Relaxed surfaces of Hf4GaC2 (P63/mmc)

Miller indices refer to the conventional cell with roughly a = 3.3 Å, c = 24.1 Å. A slab's termination, or an adsorbate's site, needn't be the most stable one. Unless it was free, the lattice is the bulk crystal's, which may come from another functional.

A (0001) slab (4 C, 2 Ga and 8 Hf atoms), relaxed in r2SCAN:
14
Lattice="3.2782 0 0 -1.6391 2.839 0 0 0 36.7131" pbc="T T F"
Hf 1.639 0.946 7.5
C 0 1.893 8.753
Hf 0 0 9.998
Ga 1.639 0.946 12.243
Hf 0 0 14.5
C 0 1.893 15.717
Hf 1.639 0.946 16.99
Hf 0 1.893 19.723
C 1.639 0.946 20.996
Hf 0 0 22.213
Ga 0 1.893 24.47
Hf 0 0 26.715
C 1.639 0.946 27.96
Hf 0 1.893 29.213

A (10-10) slab (16 C, 8 Ga and 32 Hf atoms), relaxed in r2SCAN:
56
Lattice="3.2782 0 0 0 24.4489 0 0 0 28.2488" pbc="T T F"
Ga 0 18.337 8.015
Hf 1.639 16.098 8.616
Hf 1.639 20.575 8.616
C 0 14.835 9.418
C 0 21.838 9.418
Hf 0 1.49 9.501
Hf 0 10.734 9.501
C 1.639 2.779 10.2
C 1.639 9.445 10.2
Hf 1.639 13.603 10.372
Ga 1.639 18.337 10.401
Hf 1.639 23.07 10.372
Hf 0 3.893 11.287
Hf 0 8.332 11.287
Hf 0 16.121 11.372
Hf 0 20.553 11.372
Hf 1.639 1.356 12.116
Hf 1.639 10.869 12.116
Ga 1.639 6.112 12.287
C 1.639 14.852 12.285
C 1.639 21.821 12.285
C 0 2.619 13.117
C 0 9.605 13.117
Hf 0 13.605 13.24
Hf 0 23.068 13.24
Ga 0 18.337 13.332
Hf 1.639 3.828 14.052
Hf 1.639 8.396 14.052
Hf 1.639 16.053 14.196
Hf 1.639 20.621 14.196
Ga 0 6.112 14.917
Hf 0 1.381 15.008
Hf 0 10.844 15.008
C 0 14.844 15.132
C 0 21.83 15.132
C 1.639 2.628 15.964
C 1.639 9.597 15.964
Ga 1.639 18.337 15.962
Hf 1.639 13.58 16.133
Hf 1.639 23.093 16.133
Hf 0 3.896 16.877
Hf 0 8.328 16.877
Hf 0 16.117 16.962
Hf 0 20.556 16.962
Ga 1.639 6.112 17.847
Hf 1.639 1.379 17.877
Hf 1.639 10.846 17.877
C 1.639 15.004 18.049
C 1.639 21.67 18.049
Hf 0 13.715 18.748
Hf 0 22.959 18.748
C 0 2.61 18.831
C 0 9.614 18.831
Hf 1.639 3.874 19.633
Hf 1.639 8.351 19.633
Ga 0 6.112 20.234

A (10-11) slab (16 C, 8 Ga and 32 Hf atoms), relaxed in r2SCAN:
56
Lattice="3.2782 0 0 1.6391 24.6132 0 0 0 29.5704" pbc="T T F"
Ga 3.278 17.922 7.996
Hf 1.639 15.619 8.37
Hf 1.639 20.088 8.874
C 3.278 14.275 9.04
C 3.278 21.237 9.824
Hf 1.639 12.98 9.911
Hf 1.639 0.685 10.351
Ga 1.639 17.671 10.367
Hf 1.639 22.353 10.915
Hf 3.278 15.386 11.097
C 3.278 1.89 11.186
Hf 1.639 10.064 11.487
Hf 3.278 19.736 11.619
C 1.639 14.04 11.877
C 3.278 8.618 12.002
Hf 1.639 2.877 12.388
Hf 3.278 12.635 12.611
C 1.639 20.889 12.673
Hf 3.278 0.262 12.932
Hf 1.639 7.367 12.874
Ga 3.278 17.322 13.335
Ga 3.278 4.997 13.601
Hf 3.278 22.024 13.758
Hf 1.639 14.964 13.906
C 1.639 1.408 14.068
Hf 3.278 9.724 14.079
Hf 1.639 19.482 14.444
C 3.278 13.645 14.678
C 1.639 8.348 14.892
Hf 3.278 2.511 15.127
Hf 1.639 12.27 15.491
C 3.278 20.585 15.502
Hf 3.278 7.03 15.664
Hf 3.278 24.582 15.813
Ga 1.639 16.996 15.969
Ga 1.639 4.672 16.236
Hf 1.639 21.731 16.639
Hf 3.278 14.627 16.696
C 3.278 1.105 16.897
Hf 1.639 9.358 16.96
Hf 3.278 19.116 17.183
C 1.639 13.375 17.569
C 3.278 7.953 17.694
Hf 1.639 2.257 17.951
Hf 3.278 11.93 18.083
C 1.639 20.104 18.384
Hf 1.639 6.607 18.474
Hf 1.639 24.254 18.655
Ga 3.278 4.322 19.203
Hf 3.278 21.308 19.219
C 1.639 0.756 19.747
Hf 3.278 9.013 19.659
C 1.639 7.719 20.53
Hf 3.278 1.906 20.696
Hf 3.278 6.375 21.201
Ga 1.639 4.071 21.575

A (20-21) slab (32 C, 16 Ga and 64 Hf atoms), relaxed in r2SCAN:
112
Lattice="3.2782 0 0 1.6391 48.9802 0 0 0 30.3522" pbc="T T F"
Ga 3.278 18.171 8.015
Hf 1.639 15.892 8.517
Hf 1.639 20.381 8.779
C 3.278 14.588 9.261
Ga 3.278 42.556 9.412
C 3.278 21.578 9.666
Hf 1.639 40.288 9.891
Hf 3.278 25.656 9.97
Hf 1.639 44.758 10.136
Hf 1.639 13.343 10.201
Ga 1.639 18.05 10.4
Hf 3.278 34.884 10.475
C 3.278 38.982 10.621
Hf 1.639 22.751 10.695
C 1.639 26.905 10.739
C 3.278 45.977 11.005
C 1.639 33.559 11.102
Hf 1.639 1.091 11.309
Hf 3.278 15.809 11.254
Hf 3.278 20.178 11.541
Hf 1.639 37.7 11.505
Ga 1.639 42.425 11.797
Hf 1.639 10.517 11.933
Hf 3.278 27.955 11.886
Hf 1.639 47.155 12.025
C 3.278 2.339 12.076
C 1.639 14.508 12.106
Hf 3.278 32.388 12.127
C 3.278 9.102 12.526
C 1.639 21.385 12.531
Hf 1.639 25.377 12.574
Hf 3.278 40.158 12.643
Hf 3.278 13.146 12.916
Hf 3.278 44.586 12.885
Ga 1.639 30.116 13.005
Hf 1.639 34.875 13.093
Hf 1.639 3.392 13.222
Ga 3.278 17.862 13.383
Hf 1.639 7.9 13.465
C 1.639 38.841 13.485
Hf 3.278 22.578 13.553
C 3.278 26.583 13.644
Hf 3.278 0.812 13.909
C 1.639 45.803 13.866
C 3.278 33.558 14.025
Hf 1.639 15.541 14.083
Ga 3.278 5.575 14.317
Hf 1.639 20.077 14.375
Hf 3.278 37.545 14.371
Hf 3.278 10.319 14.54
Hf 1.639 27.738 14.644
Ga 3.278 42.265 14.719
C 3.278 14.266 14.925
Hf 1.639 32.3 14.892
Hf 3.278 46.995 14.888
C 1.639 2.02 14.98
C 1.639 8.99 15.427
C 3.278 21.236 15.372
Hf 3.278 25.241 15.464
Hf 1.639 39.936 15.46
Ga 3.278 29.972 15.634
Hf 1.639 44.498 15.709
Hf 1.639 12.937 15.812
Hf 3.278 3.179 15.977
Ga 1.639 17.681 16.035
Hf 3.278 34.691 15.981
Hf 3.278 7.715 16.269
C 3.278 38.678 16.328
Hf 1.639 22.444 16.443
C 1.639 26.433 16.486
C 3.278 45.653 16.708
Hf 1.639 0.678 16.8
Hf 3.278 15.356 16.887
C 1.639 33.395 16.867
Ga 1.639 5.394 16.97
Hf 3.278 19.863 17.13
Hf 1.639 37.361 17.259
Ga 1.639 42.12 17.348
Hf 1.639 10.11 17.437
Hf 3.278 27.65 17.467
Hf 3.278 32.078 17.709
C 3.278 1.871 17.822
C 1.639 14.154 17.826
Hf 1.639 46.86 17.779
C 3.278 8.748 18.246
Hf 3.278 39.848 18.225
C 1.639 20.917 18.276
Hf 1.639 25.082 18.327
Hf 3.278 12.739 18.419
Hf 3.278 44.281 18.467
Ga 1.639 29.811 18.555
Hf 1.639 3.078 18.812
Hf 1.639 34.536 18.847
Hf 3.278 22.165 19.044
Hf 1.639 7.447 19.099
C 1.639 38.677 19.25
C 3.278 26.259 19.348
C 1.639 45.331 19.613
Hf 3.278 0.505 19.657
C 3.278 33.254 19.731
Hf 3.278 37.352 19.877
Ga 3.278 5.206 19.953
Hf 3.278 9.913 20.152
Hf 1.639 27.478 20.216
Hf 3.278 46.58 20.382
Hf 1.639 31.948 20.462
C 1.639 1.678 20.686
Ga 3.278 29.68 20.94
C 1.639 8.668 21.091
Hf 3.278 2.875 21.574
Hf 3.278 7.364 21.835
Ga 1.639 5.085 22.337
